Relaxed structures from a DFT study of the asymmetric 52.2° grain boundary (5 -11 3)/(-5 -9 7) (Σ31) in fcc Cu

They can include metastable forms and reference structures, such as a clean host or a free molecule. Learned potentials proposed many of the starting structures, and made any amorphous part.

A form of the boundary (Cu210), relaxed in r2SCAN:
210
Lattice="8.7585 0 -0.0023 0.7299 9.0869 0.0031 2.0459 2.5255 30.5894" pbc="T T T"
Cu 0.725 5.741 0.145
Cu 5.104 5.741 0.145
Cu 1.46 8.146 0.436
Cu 5.839 8.146 0.436
Cu 1.466 1.465 0.734
Cu 5.845 1.465 0.734
Cu 2.185 3.872 1.02
Cu 6.564 3.872 1.02
Cu 2.915 6.261 1.281
Cu 7.294 6.261 1.282
Cu 3.662 8.661 1.554
Cu 8.041 8.661 1.554
Cu 3.664 2.005 1.84
Cu 8.043 2.005 1.84
Cu 4.373 4.411 2.162
Cu 8.752 4.411 2.162
Cu 0.735 6.792 2.453
Cu 5.114 6.792 2.453
Cu 1.484 9.182 2.745
Cu 5.863 9.182 2.745
Cu 1.456 2.516 3.037
Cu 5.835 2.516 3.037
Cu 2.169 4.914 3.338
Cu 6.549 4.914 3.338
Cu 2.939 7.279 3.55
Cu 7.318 7.279 3.55
Cu 2.966 0.659 3.774
Cu 7.345 0.659 3.774
Cu 3.659 3.066 4.133
Cu 8.038 3.066 4.133
Cu 8.744 5.45 4.507
Cu 4.365 5.45 4.507
Cu 5.159 7.809 4.812
Cu 9.538 7.809 4.811
Cu 0.704 1.153 5.076
Cu 5.083 1.153 5.077
Cu 1.431 3.553 5.378
Cu 5.81 3.553 5.378
Cu 2.998 8.448 5.635
Cu 7.377 8.448 5.635
Cu 2.156 5.915 5.677
Cu 6.535 5.915 5.677
Cu 2.913 1.708 6.014
Cu 7.293 1.708 6.014
Cu 3.647 4.033 6.44
Cu 8.026 4.033 6.44
Cu 4.276 6.44 6.89
Cu 8.656 6.44 6.89
Cu 2.006 7.57 7.476
Cu 6.385 7.57 7.476
Cu 4.326 8.913 7.576
Cu 8.705 8.913 7.576
Cu 1.363 1.027 7.754
Cu 5.743 1.027 7.754
Cu 1.401 3.578 8.02
Cu 5.781 3.578 8.021
Cu 3.595 2.303 8.2
Cu 7.974 2.303 8.201
Cu 3.555 4.768 8.706
Cu 7.934 4.768 8.706
Cu 1.361 5.9 9.006
Cu 5.741 5.9 9.006
Cu 3.602 7.191 9.288
Cu 7.981 7.191 9.288
Cu 1.385 8.453 9.618
Cu 5.764 8.453 9.618
Cu 3.574 9.672 9.844
Cu 7.953 9.672 9.844
Cu 5.053 1.83 10.09
Cu 9.432 1.83 10.09
Cu 2.813 3.066 10.39
Cu 7.192 3.066 10.39
Cu 5.026 4.251 10.665
Cu 9.405 4.251 10.665
Cu 2.843 5.509 10.999
Cu 7.223 5.509 10.999
Cu 5.045 6.731 11.293
Cu 9.424 6.731 11.293
Cu 2.859 7.974 11.58
Cu 7.238 7.974 11.58
Cu 5.036 9.213 11.864
Cu 9.415 9.213 11.864
Cu 2.109 1.356 12.123
Cu 6.488 1.356 12.123
Cu 4.293 2.582 12.402
Cu 8.672 2.582 12.402
Cu 2.106 3.813 12.698
Cu 6.485 3.813 12.698
Cu 4.305 5.039 12.99
Cu 8.685 5.039 12.99
Cu 2.12 6.276 13.296
Cu 6.5 6.275 13.296
Cu 4.312 7.507 13.58
Cu 8.691 7.507 13.58
Cu 2.119 8.743 13.867
Cu 6.498 8.743 13.867
Cu 4.302 9.973 14.148
Cu 8.681 9.973 14.148
Cu 1.379 2.116 14.423
Cu 5.759 2.116 14.423
Cu 3.568 3.348 14.711
Cu 7.947 3.348 14.711
Cu 1.381 4.578 15
Cu 5.76 4.578 15
Cu 3.574 5.812 15.294
Cu 7.953 5.812 15.295
Cu 5.766 7.045 15.589
Cu 10.145 7.045 15.589
Cu 3.579 8.275 15.878
Cu 7.959 8.275 15.878
Cu 5.768 9.507 16.166
Cu 10.147 9.507 16.166
Cu 2.845 1.65 16.441
Cu 7.224 1.65 16.441
Cu 5.028 2.881 16.722
Cu 9.408 2.881 16.722
Cu 2.835 4.117 17.009
Cu 7.214 4.117 17.009
Cu 5.027 5.348 17.293
Cu 9.406 5.348 17.293
Cu 2.842 6.585 17.599
Cu 7.221 6.585 17.599
Cu 5.041 7.811 17.891
Cu 9.421 7.811 17.891
Cu 2.854 9.042 18.187
Cu 7.233 9.042 18.187
Cu 5.038 10.267 18.466
Cu 9.417 10.267 18.466
Cu 2.112 2.411 18.725
Cu 6.491 2.411 18.725
Cu 4.288 3.65 19.009
Cu 8.667 3.65 19.009
Cu 2.103 4.892 19.296
Cu 6.482 4.892 19.296
Cu 4.304 6.114 19.59
Cu 8.683 6.114 19.59
Cu 2.122 7.372 19.924
Cu 6.501 7.373 19.924
Cu 4.334 8.557 20.199
Cu 8.714 8.557 20.2
Cu 2.094 9.793 20.499
Cu 6.473 9.793 20.499
Cu 3.573 1.951 20.745
Cu 7.953 1.951 20.745
Cu 5.762 3.17 20.971
Cu 10.141 3.17 20.971
Cu 3.545 4.433 21.301
Cu 7.925 4.433 21.301
Cu 5.786 5.724 21.583
Cu 10.165 5.724 21.583
Cu 3.592 6.856 21.883
Cu 7.972 6.856 21.883
Cu 3.552 9.32 22.388
Cu 7.932 9.32 22.389
Cu 5.746 8.045 22.568
Cu 10.125 8.045 22.569
Cu 5.784 10.596 22.835
Cu 10.163 10.596 22.835
Cu 2.821 2.71 23.013
Cu 7.201 2.71 23.013
Cu 5.141 4.054 23.113
Cu 9.521 4.054 23.113
Cu 2.871 5.183 23.699
Cu 7.25 5.183 23.699
Cu 3.5 7.59 24.149
Cu 7.879 7.59 24.149
Cu 4.233 9.916 24.575
Cu 8.613 9.916 24.575
Cu 4.991 5.709 24.912
Cu 9.371 5.709 24.912
Cu 4.149 3.176 24.954
Cu 8.528 3.176 24.954
Cu 5.716 8.071 25.211
Cu 10.096 8.071 25.211
Cu 6.443 10.47 25.512
Cu 10.822 10.47 25.513
Cu 1.988 3.815 25.778
Cu 6.367 3.815 25.777
Cu 2.782 6.174 26.082
Cu 7.162 6.173 26.082
Cu 3.488 8.557 26.456
Cu 7.868 8.557 26.456
Cu 4.181 10.964 26.815
Cu 8.56 10.964 26.815
Cu 4.208 4.344 27.039
Cu 8.587 4.344 27.039
Cu 4.978 6.71 27.251
Cu 9.357 6.709 27.251
Cu 5.691 9.108 27.552
Cu 10.071 9.108 27.552
Cu 5.663 2.442 27.844
Cu 10.043 2.442 27.845
Cu 6.412 4.832 28.136
Cu 10.792 4.832 28.136
Cu 2.774 7.212 28.427
Cu 7.153 7.212 28.427
Cu 3.483 9.619 28.749
Cu 7.862 9.618 28.749
Cu 3.485 2.962 29.035
Cu 7.865 2.962 29.035
Cu 4.232 5.363 29.307
Cu 8.612 5.363 29.308
Cu 4.962 7.752 29.569
Cu 9.341 7.752 29.569
Cu 5.681 10.158 29.855
Cu 10.06 10.158 29.855
Cu 5.687 3.477 30.153
Cu 10.067 3.477 30.153
Cu 6.422 5.882 30.444
Cu 10.801 5.882 30.444

A form of the boundary (Cu216), relaxed in r2SCAN:
216
Lattice="8.7585 0 0.0076 0.7299 9.0869 0.0008 0.9794 0.7432 31.459" pbc="T T T"
Cu 2.916 5.751 0.155
Cu 7.295 5.751 0.155
Cu 3.646 8.154 0.439
Cu 8.025 8.154 0.439
Cu 3.661 1.462 0.708
Cu 8.04 1.462 0.708
Cu 4.392 3.864 1
Cu 8.771 3.864 1
Cu 0.729 6.272 1.313
Cu 5.108 6.272 1.313
Cu 1.456 8.665 1.589
Cu 5.835 8.665 1.589
Cu 1.477 1.974 1.849
Cu 5.856 1.974 1.849
Cu 2.211 4.39 2.14
Cu 6.59 4.39 2.14
Cu 2.923 6.811 2.459
Cu 7.302 6.811 2.459
Cu 2.924 0.11 2.736
Cu 7.304 0.11 2.736
Cu 3.679 2.501 3.003
Cu 8.058 2.501 3.003
Cu 4.403 4.911 3.313
Cu 8.783 4.911 3.313
Cu 0.719 7.325 3.646
Cu 5.098 7.325 3.646
Cu 0.738 0.612 3.879
Cu 5.117 0.612 3.879
Cu 1.506 3.02 4.113
Cu 5.885 3.021 4.113
Cu 2.224 5.457 4.42
Cu 6.603 5.457 4.42
Cu 2.906 7.873 4.785
Cu 7.285 7.873 4.785
Cu 2.959 1.14 5.041
Cu 7.339 1.14 5.04
Cu 3.705 3.519 5.308
Cu 8.084 3.519 5.308
Cu 4.378 5.961 5.638
Cu 8.757 5.961 5.638
Cu 5.061 8.372 6.041
Cu 9.44 8.372 6.039
Cu 0.802 1.641 6.107
Cu 5.181 1.641 6.107
Cu 1.54 4.109 6.325
Cu 5.919 4.108 6.325
Cu 2.19 6.519 6.72
Cu 6.57 6.519 6.72
Cu 2.873 8.909 7.123
Cu 7.253 8.91 7.123
Cu 3.059 2.059 7.398
Cu 7.438 2.06 7.398
Cu 3.66 4.523 7.611
Cu 8.04 4.524 7.611
Cu 4.275 6.897 8.053
Cu 8.654 6.898 8.052
Cu 0.891 2.808 8.169
Cu 5.269 2.807 8.169
Cu 1.527 5.169 8.586
Cu 5.906 5.168 8.586
Cu 2.108 7.608 9.002
Cu 6.488 7.608 9.001
Cu 4.525 9.131 9.016
Cu 8.905 9.131 9.015
Cu 1.625 1.022 9.523
Cu 6.004 1.021 9.522
Cu 3.706 2.385 9.888
Cu 8.085 2.385 9.888
Cu 3.755 4.903 10.161
Cu 8.134 4.903 10.161
Cu 1.571 3.549 10.32
Cu 5.95 3.548 10.32
Cu 1.555 6.048 10.799
Cu 5.934 6.048 10.798
Cu 3.795 7.336 10.807
Cu 8.174 7.336 10.806
Cu 1.567 8.518 11.247
Cu 5.947 8.518 11.246
Cu 3.061 0.658 11.535
Cu 7.44 0.658 11.535
Cu 0.87 1.857 11.883
Cu 5.249 1.857 11.883
Cu 3.094 3.148 12.177
Cu 7.474 3.148 12.177
Cu 0.86 4.371 12.481
Cu 5.239 4.372 12.481
Cu 3.083 5.614 12.653
Cu 7.462 5.615 12.653
Cu 5.221 6.855 12.996
Cu 9.6 6.855 12.996
Cu 3.048 8.066 13.229
Cu 7.427 8.066 13.228
Cu 5.241 9.294 13.578
Cu 9.62 9.294 13.578
Cu 2.344 1.44 13.863
Cu 6.723 1.44 13.863
Cu 4.537 2.672 14.184
Cu 8.916 2.672 14.184
Cu 2.347 3.917 14.449
Cu 6.726 3.917 14.449
Cu 4.513 5.151 14.729
Cu 8.892 5.151 14.73
Cu 2.32 6.381 14.977
Cu 6.699 6.382 14.977
Cu 4.496 7.617 15.287
Cu 8.875 7.617 15.287
Cu 2.326 8.842 15.565
Cu 6.705 8.842 15.565
Cu 3.79 0.989 15.893
Cu 8.17 0.989 15.893
Cu 1.62 2.214 16.171
Cu 6 2.214 16.171
Cu 3.796 3.449 16.481
Cu 8.175 3.449 16.481
Cu 1.603 4.68 16.729
Cu 5.982 4.68 16.729
Cu 3.769 5.913 17.01
Cu 8.148 5.914 17.009
Cu 1.579 7.159 17.274
Cu 5.958 7.159 17.274
Cu 3.772 8.391 17.595
Cu 8.151 8.391 17.595
Cu 0.875 0.537 17.88
Cu 5.255 0.537 17.88
Cu 3.068 1.765 18.23
Cu 7.447 1.765 18.23
Cu 0.895 2.976 18.462
Cu 5.275 2.976 18.462
Cu 3.033 4.216 18.806
Cu 7.412 4.216 18.805
Cu 5.256 5.459 18.977
Cu 9.635 5.459 18.977
Cu 3.022 6.683 19.281
Cu 7.401 6.683 19.281
Cu 5.246 7.973 19.575
Cu 9.625 7.973 19.575
Cu 3.055 9.173 19.923
Cu 7.434 9.173 19.923
Cu 4.549 1.312 20.212
Cu 8.928 1.312 20.212
Cu 2.321 2.494 20.652
Cu 6.7 2.495 20.651
Cu 4.561 3.783 20.66
Cu 8.94 3.783 20.659
Cu 4.545 6.282 21.139
Cu 8.924 6.282 21.138
Cu 2.361 4.927 21.297
Cu 6.74 4.927 21.297
Cu 2.41 7.446 21.57
Cu 6.789 7.445 21.571
Cu 4.491 8.81 21.936
Cu 8.87 8.809 21.935
Cu 1.59 0.699 22.443
Cu 5.97 0.7 22.442
Cu 4.008 2.223 22.458
Cu 8.387 2.223 22.457
Cu 4.589 4.663 22.873
Cu 8.968 4.662 22.872
Cu 5.226 7.023 23.289
Cu 9.605 7.023 23.289
Cu 1.841 2.933 23.406
Cu 6.22 2.933 23.405
Cu 2.456 5.307 23.847
Cu 6.835 5.307 23.847
Cu 3.057 7.771 24.06
Cu 7.436 7.772 24.06
Cu 3.242 0.921 24.336
Cu 7.622 0.921 24.335
Cu 3.926 3.312 24.738
Cu 8.305 3.312 24.738
Cu 4.576 5.722 25.133
Cu 8.955 5.722 25.133
Cu 1.055 1.459 25.419
Cu 5.434 1.459 25.417
Cu 5.314 8.189 25.352
Cu 9.693 8.189 25.351
Cu 1.738 3.87 25.82
Cu 6.117 3.87 25.82
Cu 6.791 6.312 26.15
Cu 2.411 6.312 26.15
Cu 3.157 8.691 26.418
Cu 7.536 8.691 26.418
Cu 3.21 1.958 26.673
Cu 7.589 1.958 26.673
Cu 3.892 4.373 27.039
Cu 8.272 4.373 27.039
Cu 4.61 6.81 27.345
Cu 8.99 6.81 27.345
Cu 5.378 9.218 27.579
Cu 9.757 9.218 27.579
Cu 1.018 2.506 27.805
Cu 5.397 2.506 27.812
Cu 1.713 4.92 28.145
Cu 6.092 4.92 28.145
Cu 2.437 7.33 28.455
Cu 6.816 7.33 28.455
Cu 3.192 9.72 28.722
Cu 7.571 9.72 28.722
Cu 3.193 3.02 28.999
Cu 7.572 3.02 28.999
Cu 3.905 5.441 29.318
Cu 8.284 5.441 29.318
Cu 4.639 7.856 29.609
Cu 9.018 7.856 29.609
Cu 4.66 1.166 29.869
Cu 9.039 1.165 29.869
Cu 5.387 3.559 30.145
Cu 9.766 3.559 30.145
Cu 1.724 5.967 30.458
Cu 6.103 5.967 30.458
Cu 2.455 8.369 30.75
Cu 6.835 8.369 30.75
Cu 2.47 1.677 31.019
Cu 6.849 1.677 31.019
Cu 3.2 4.08 31.303
Cu 7.579 4.08 31.303
